Relaxed structures: Im-3m Ta(110) on F-43m AlSb(110)

17 cells of Ta(110) on 5 of AlSb(110), with [3-35] along [1-11]; the film is strained by +4.3% and −1.2% in the plane and −1.6% along its normal. The learned potential PET-MAD placed the film on the substrate, for up to three pairs of terminations. DFT then relaxed up to 6 Å on each side of the interface, with the rest of the substrate held and the rest of the film rigid, and the same atoms of each slab alone.

The strained slab of Im-3m Ta(110) alone (Ta85), relaxed in r2SCAN+rVV10:
85
Lattice="-8.7189 6.1652 0 -4.3594 -12.3304 0 0 0 22.4" pbc="T T F"
Ta -6.025 -10.568 6.721
Ta -7.821 -8.393 6.721
Ta -4.487 -8.03 6.721
Ta -9.615 -6.217 6.721
Ta -6.282 -5.854 6.721
Ta -2.948 -5.492 6.721
Ta -11.411 -4.041 6.721
Ta -8.077 -3.679 6.721
Ta -4.744 -3.316 6.721
Ta -1.41 -2.953 6.721
Ta -9.872 -1.502 6.721
Ta -6.538 -1.14 6.721
Ta -3.205 -0.778 6.721
Ta -8.333 1.036 6.721
Ta -5 1.399 6.721
Ta -6.795 3.575 6.721
Ta -8.59 5.75 6.721
Ta -4.359 -10.388 8.902
Ta -9.487 -8.575 8.902
Ta -6.154 -8.213 8.902
Ta -2.82 -7.85 8.902
Ta -11.283 -6.399 8.902
Ta -7.949 -6.037 8.902
Ta -4.615 -5.674 8.902
Ta -9.744 -3.861 8.902
Ta -6.41 -3.498 8.902
Ta -3.076 -3.135 8.902
Ta -8.205 -1.322 8.902
Ta -4.872 -0.959 8.902
Ta -1.538 -0.597 8.901
Ta -10 0.854 8.902
Ta -6.666 1.217 8.902
Ta -3.333 1.579 8.902
Ta -8.462 3.393 8.902
Ta -6.025 -10.571 11.201
Ta -7.82 -8.395 11.201
Ta -4.486 -8.032 11.201
Ta -9.615 -6.219 11.201
Ta -6.281 -5.856 11.201
Ta -2.947 -5.493 11.201
Ta -11.41 -4.043 11.201
Ta -8.076 -3.68 11.201
Ta -4.743 -3.317 11.201
Ta -1.409 -2.955 11.201
Ta -9.871 -1.504 11.201
Ta -6.538 -1.141 11.201
Ta -3.204 -0.779 11.201
Ta -8.333 1.035 11.201
Ta -4.999 1.397 11.201
Ta -6.794 3.573 11.201
Ta -8.589 5.749 11.201
Ta -4.358 -10.388 13.533
Ta -9.487 -8.575 13.533
Ta -6.153 -8.212 13.533
Ta -2.82 -7.849 13.533
Ta -11.282 -6.399 13.533
Ta -7.948 -6.036 13.533
Ta -4.615 -5.673 13.533
Ta -9.743 -3.86 13.533
Ta -6.41 -3.497 13.533
Ta -3.076 -3.135 13.533
Ta -8.205 -1.322 13.533
Ta -4.871 -0.959 13.533
Ta -1.537 -0.596 13.533
Ta -10 0.854 13.533
Ta -6.666 1.217 13.533
Ta -3.333 1.58 13.533
Ta -8.461 3.393 13.533
Ta -6.028 -10.572 15.696
Ta -7.823 -8.396 15.696
Ta -4.489 -8.033 15.696
Ta -9.618 -6.22 15.696
Ta -6.284 -5.857 15.696
Ta -2.95 -5.495 15.696
Ta -11.413 -4.044 15.696
Ta -8.079 -3.681 15.696
Ta -4.745 -3.319 15.696
Ta -1.412 -2.956 15.696
Ta -9.874 -1.505 15.696
Ta -6.541 -1.143 15.696
Ta -3.207 -0.78 15.696
Ta -8.336 1.033 15.696
Ta -5.002 1.396 15.696
Ta -6.797 3.572 15.696
Ta -8.592 5.748 15.696
